Relaxed crystal structures

MnVSe3F (P1), relaxed in r2SCAN+rVV10:
{"group": "P1", "cell": {"a": 6.015, "b": 6.064, "c": 23.061, "alpha": 92.97, "beta": 91.97, "gamma": 119.71}, "sites": [["Mn", "1a", 0, 0, 0], ["Mn", "1a", 0.0856, 0.0892, 0.258], ["Mn", "1a", 0.3325, 0.6659, 0.9996], ["Mn", "1a", 0.5404, 0.5204, 0.5759], ["Mn", "1a", 0.6664, 0.333, 0.9996], ["Mn", "1a", 0.8319, 0.15, 0.4265], ["V", "1a", 0.186, 0.8348, 0.5006], ["V", "1a", 0.2175, 0.5658, 0.7418], ["V", "1a", 0.3852, 0.7232, 0.2577], ["V", "1a", 0.6019, 0.2131, 0.7418], ["V", "1a", 0.7514, 0.4542, 0.2577], ["V", "1a", 0.9593, 0.9515, 0.7413], ["Se", "1a", 0.0174, 0.6874, 0.0617], ["Se", "1a", 0.0493, 0.3879, 0.1929], ["Se", "1a", 0.1003, 0.7869, 0.3242], ["Se", "1a", 0.2403, 0.8863, 0.6748], ["Se", "1a", 0.2902, 0.276, 0.8066], ["Se", "1a", 0.3149, 0.9781, 0.9378], ["Se", "1a", 0.3514, 0.355, 0.0617], ["Se", "1a", 0.3967, 0.0678, 0.197], ["Se", "1a", 0.4258, 0.438, 0.3251], ["Se", "1a", 0.5766, 0.5585, 0.6847], ["Se", "1a", 0.6102, 0.9203, 0.8061], ["Se", "1a", 0.6494, 0.6458, 0.9384], ["Se", "1a", 0.6829, 0.0209, 0.0613], ["Se", "1a", 0.7279, 0.7452, 0.1931], ["Se", "1a", 0.7587, 0.1092, 0.3175], ["Se", "1a", 0.9054, 0.2195, 0.6711], ["Se", "1a", 0.9346, 0.6008, 0.8064], ["Se", "1a", 0.9818, 0.3109, 0.9377], ["F", "1a", 0.0354, 0.0018, 0.457], ["F", "1a", 0.3362, 0.6677, 0.5439], ["F", "1a", 0.3757, 0.1533, 0.5493], ["F", "1a", 0.4805, 0.9616, 0.4532], ["F", "1a", 0.8894, 0.7052, 0.5472], ["F", "1a", 0.9981, 0.5183, 0.4508]]}

MnVSe3F (C2/m), relaxed in r2SCAN+rVV10:
{"group": "C2/m", "cell": {"a": 6.205, "b": 10.774, "c": 13.873, "beta": 98.89}, "sites": [["V", "4g", 0, 0.144, 0], ["F", "4i", 0.1921, 0, -0.0036], ["F", "4e", 0.25, 0.25, 0], ["Se", "4i", 0.5616, 0, 0.1833], ["Se", "8j", 0.5648, 0.3368, 0.1883], ["V", "4i", 0.9099, 0, 0.2957], ["Mn", "8j", 0.9356, 0.3369, 0.2892], ["Se", "4i", 0.2977, 0, 0.3905], ["Se", "8j", 0.3011, 0.3293, 0.3941]]}

MnVSe3F (Cm), relaxed in r2SCAN+rVV10:
{"group": "Cm", "cell": {"a": 6.136, "b": 10.773, "c": 35.353, "beta": 93.19}, "sites": [["V", "4b", 0.018, 0.1426, 0.0541], ["V", "4b", 0.9721, 0.1426, 0.9441], ["F", "4b", -0.0043, 0.1355, -0.0009], ["F", "2a", 0.2145, 0, 0.0557], ["F", "2a", 0.8234, 0, 0.0575], ["F", "2a", 0.7755, 0, 0.9428], ["F", "2a", 0.1665, 0, 0.9405], ["F", "4b", 0.2672, 0.2495, 0.0508], ["F", "4b", 0.2228, 0.2506, 0.9474], ["Se", "2a", 0.5375, 0, 0.126], ["Se", "4b", 0.5386, 0.3352, 0.1268], ["V", "2a", 0.8674, 0, 0.1693], ["Mn", "4b", 0.8886, 0.3366, 0.1665], ["Se", "2a", 0.2311, 0, 0.2062], ["Se", "4b", 0.2318, 0.3291, 0.2075], ["Se", "2a", 0.584, 0, 0.2912], ["Se", "4b", 0.5956, 0.3298, 0.2915], ["V", "2a", 0.9363, 0, 0.3263], ["Mn", "4b", 0.9395, 0.3333, 0.3322], ["Se", "2a", 0.2855, 0, 0.3731], ["Se", "4b", 0.2879, 0.3343, 0.3732], ["Mn", "2a", 0.9678, 0, 0.4176], ["Se", "2a", 0.6485, 0, 0.4622], ["Se", "4b", 0.6483, 0.3333, 0.462], ["V", "2a", -0.0007, 0, 0.5083], ["Mn", "4b", -0.0043, 0.3332, 0.5032], ["Se", "2a", 0.3505, 0, 0.5439], ["Se", "4b", 0.3395, 0.3297, 0.5438], ["Se", "2a", 0.7044, 0, 0.6287], ["Se", "4b", 0.7052, 0.3366, 0.6261], ["Mn", "2a", 0.0526, 0, 0.6676], ["V", "4b", 0.0523, 0.3231, 0.6678], ["Se", "2a", 0.3999, 0, 0.7067], ["Se", "4b", 0.3992, 0.337, 0.7092], ["Se", "2a", 0.7599, 0, 0.7922], ["Se", "4b", 0.7596, 0.329, 0.7907], ["V", "2a", 0.1256, 0, 0.8293], ["Mn", "4b", 0.1022, 0.3366, 0.8316], ["Se", "2a", 0.4542, 0, 0.8724], ["Se", "4b", 0.4517, 0.3349, 0.8714]]}

MnVSe3F (C2/m), relaxed in r2SCAN+rVV10:
{"group": "C2/m", "cell": {"a": 18.536, "b": 10.75, "c": 13.883, "beta": 98.89}, "sites": [["V", "4g", 0, 0.3548, 0], ["V", "8j", 0.1772, 0.1774, 0.0001], ["F", "4i", 0.0644, 0.5, -0.0037], ["F", "8j", 0.2175, 0.3468, 0.0005], ["F", "4i", 0.1581, 0, -0.0004], ["F", "8j", 0.079, 0.2361, 0.0014], ["Se", "4i", 0.0185, 0, 0.1775], ["Se", "4i", 0.3519, 0, 0.1845], ["Se", "4i", 0.6865, 0, 0.1846], ["Se", "8j", 0.0209, 0.3384, 0.1876], ["Se", "8j", 0.3518, 0.3316, 0.1879], ["Se", "8j", 0.6894, 0.3317, 0.1881], ["V", "4i", 0.1365, 0, 0.2904], ["V", "4i", 0.4674, 0, 0.2936], ["V", "4i", 0.8043, 0, 0.2964], ["Mn", "8j", 0.1449, 0.3379, 0.2903], ["Mn", "8j", 0.4774, 0.3364, 0.2857], ["Mn", "8j", 0.8115, 0.3369, 0.2922], ["Se", "4i", 0.2643, 0, 0.3917], ["Se", "4i", 0.5982, 0, 0.391], ["Se", "4i", 0.9327, 0, 0.3882], ["Se", "8j", 0.2668, 0.3304, 0.3958], ["Se", "8j", 0.5991, 0.331, 0.391], ["Se", "8j", 0.934, 0.3281, 0.3944]]}

MnVSe3F (Cm), relaxed in r2SCAN+rVV10:
{"group": "Cm", "cell": {"a": 18.514, "b": 10.724, "c": 13.86, "beta": 98.55}, "sites": [["V", "4b", 0, 0.3543, 0], ["V", "4b", 0.1776, 0.1768, 0.0035], ["V", "4b", 0.8234, 0.1771, 0.0028], ["F", "2a", 0.0644, 0.5, -0.0041], ["F", "2a", 0.9347, 0.5, -0.0021], ["F", "4b", 0.2173, 0.3466, -0.0028], ["F", "4b", 0.7827, 0.3474, -0.0005], ["F", "2a", 0.1573, 0, -0.0001], ["F", "2a", 0.8429, 0, 0.0018], ["F", "4b", 0.0789, 0.2357, 0.0012], ["F", "4b", 0.9215, 0.2352, -0.0012], ["Se", "2a", 0.0195, 0, 0.1787], ["Se", "2a", 0.3543, 0, 0.1772], ["Se", "2a", 0.6838, 0, 0.1745], ["Se", "4b", 0.0209, 0.3386, 0.1874], ["Se", "4b", 0.3495, 0.33, 0.1894], ["Se", "4b", 0.6913, 0.3281, 0.1906], ["Mn", "2a", 0.1411, 0, 0.2838], ["Mn", "4b", 0.476, 0.3364, 0.2835], ["V", "2a", 0.4687, 0, 0.2931], ["V", "4b", 0.8183, 0.3538, 0.2962], ["V", "2a", 0.7964, 0, 0.2922], ["V", "4b", 0.1465, 0.3527, 0.2935], ["Se", "2a", 0.2629, 0, 0.3986], ["Se", "2a", 0.5992, 0, 0.4031], ["Se", "2a", 0.9286, 0, 0.3833], ["Se", "4b", 0.2677, 0.3262, 0.3956], ["Se", "4b", 0.5982, 0.3316, 0.3842], ["Se", "4b", 0.9363, 0.3274, 0.3979], ["Se", "2a", 0.9793, 0, 0.8169], ["Se", "2a", 0.6454, 0, 0.8088], ["Se", "2a", 0.312, 0, 0.8093], ["Se", "4b", 0.9788, 0.3369, 0.8111], ["Se", "4b", 0.6476, 0.3322, 0.8119], ["Se", "4b", 0.3106, 0.3314, 0.8116], ["Mn", "2a", 0.8584, 0, 0.7126], ["Mn", "2a", 0.5249, 0, 0.7065], ["Mn", "2a", 0.1915, 0, 0.7084], ["Mn", "4b", 0.855, 0.3362, 0.708], ["Mn", "4b", 0.5226, 0.3372, 0.7123], ["Mn", "4b", 0.1887, 0.3358, 0.7078], ["Se", "2a", 0.7359, 0, 0.6078], ["Se", "2a", 0.4013, 0, 0.6058], ["Se", "2a", 0.0683, 0, 0.6084], ["Se", "4b", 0.7325, 0.3316, 0.6064], ["Se", "4b", 0.4003, 0.3337, 0.6096], ["Se", "4b", 0.0666, 0.3284, 0.6078]]}

MnVSe3F (C2/m), relaxed in r2SCAN+rVV10:
{"group": "C2/m", "cell": {"a": 6.177, "b": 10.795, "c": 40.814, "beta": 89.98}, "sites": [["V", "4g", 0, 0.1442, 0], ["F", "4i", 0.1929, 0, 0.001], ["F", "4e", 0.25, 0.25, 0], ["Se", "4i", 0.501, 0, 0.0589], ["Se", "8j", 0.4923, 0.3293, 0.0635], ["V", "4i", 0.8311, 0, 0.0975], ["V", "8j", 0.8306, 0.3581, 0.0974], ["Se", "4i", 0.1609, 0, 0.136], ["Se", "8j", 0.1684, 0.3288, 0.1314], ["V", "8j", 0.6601, 0.1436, 0.1943], ["F", "4i", 0.8544, 0, 0.1949], ["F", "4i", 0.4652, 0, 0.1945], ["F", "8j", 0.9101, 0.2501, 0.1954], ["Se", "4i", 0.1616, 0, 0.2583], ["Se", "8j", 0.1596, 0.3366, 0.2582], ["Mn", "4i", 0.4881, 0, 0.293], ["Mn", "8j", 0.4967, 0.3363, 0.2924], ["Se", "4i", 0.8247, 0, 0.3267], ["Se", "8j", 0.8294, 0.331, 0.3266], ["Se", "4i", 0.164, 0, 0.3972], ["Se", "8j", 0.1643, 0.3337, 0.397], ["Mn", "4i", 0.498, 0, 0.431], ["Mn", "8j", 0.4984, 0.3334, 0.431], ["Se", "4i", 0.8322, 0, 0.4649], ["Se", "8j", 0.8325, 0.3332, 0.465]]}

MnVSe3F (P3m1), relaxed in r2SCAN+rVV10:
{"group": "P3m1", "cell": {"a": 7.251, "c": 32.592}, "sites": [["V", "3d", 0.4999, 0.5001, 0], ["F", "3d", 0.2061, 0.7939, 0.002], ["F", "3d", 0.7932, 0.2068, 0.997], ["Se", "1a", 0, 0, 0.0718], ["Se", "3d", 0.5039, 0.4961, 0.0788], ["V", "1b", "1/3", "2/3", 0.1182], ["V", "3d", 0.8515, 0.1485, 0.1221], ["Se", "1c", "2/3", "1/3", 0.1597], ["Se", "3d", 0.1664, 0.8336, 0.1661], ["Se", "1a", 0, 0, 0.2598], ["Se", "3d", 0.4999, 0.5001, 0.2533], ["Mn", "1b", "1/3", "2/3", 0.298], ["V", "3d", 0.8144, 0.1856, 0.2976], ["Se", "1c", "2/3", "1/3", 0.348], ["Se", "3d", 0.1628, 0.8372, 0.3394], ["V", "3d", 0.1668, 0.8332, 0.4171], ["F", "3d", 0.8737, 0.1263, 0.4211], ["F", "3d", 0.4612, 0.5388, 0.4166], ["Se", "1c", "2/3", "1/3", 0.4968], ["Se", "3d", 0.1676, 0.8324, 0.4981], ["Mn", "1b", "1/3", "2/3", 0.5412], ["Mn", "3d", 0.8304, 0.1696, 0.5399], ["Se", "1a", 0, 0, 0.5812], ["Se", "3d", 0.5019, 0.4981, 0.583], ["Se", "1c", "2/3", "1/3", 0.6681], ["Se", "3d", 0.1689, 0.8311, 0.6673], ["Mn", "1b", "1/3", "2/3", 0.7103], ["Mn", "3d", 0.8379, 0.1621, 0.7104], ["F", "1a", 0, 0, 0.7365], ["Se", "3d", 0.4993, 0.5007, 0.7524], ["Se", "1c", "2/3", "1/3", 0.8375], ["Se", "3d", 0.1658, 0.8342, 0.8352], ["Mn", "1b", "1/3", "2/3", 0.877], ["Mn", "3d", 0.8366, 0.1634, 0.8784], ["Se", "1a", 0, 0, 0.9216], ["Se", "3d", 0.4984, 0.5016, 0.9202]]}
